Relaxed crystal structures

ErCrO3 (Pnma), relaxed in r2SCAN+U:
{"group": "Pnma", "cell": {"a": 5.514, "b": 7.496, "c": 5.19}, "sites": [["Er", "4c", 0.0709, 0.25, 0.4798], ["Cr", "4a", 0, 0, 0], ["O", "4c", 0.46, 0.25, 0.6136], ["O", "8d", 0.1964, 0.5575, 0.6909]]}
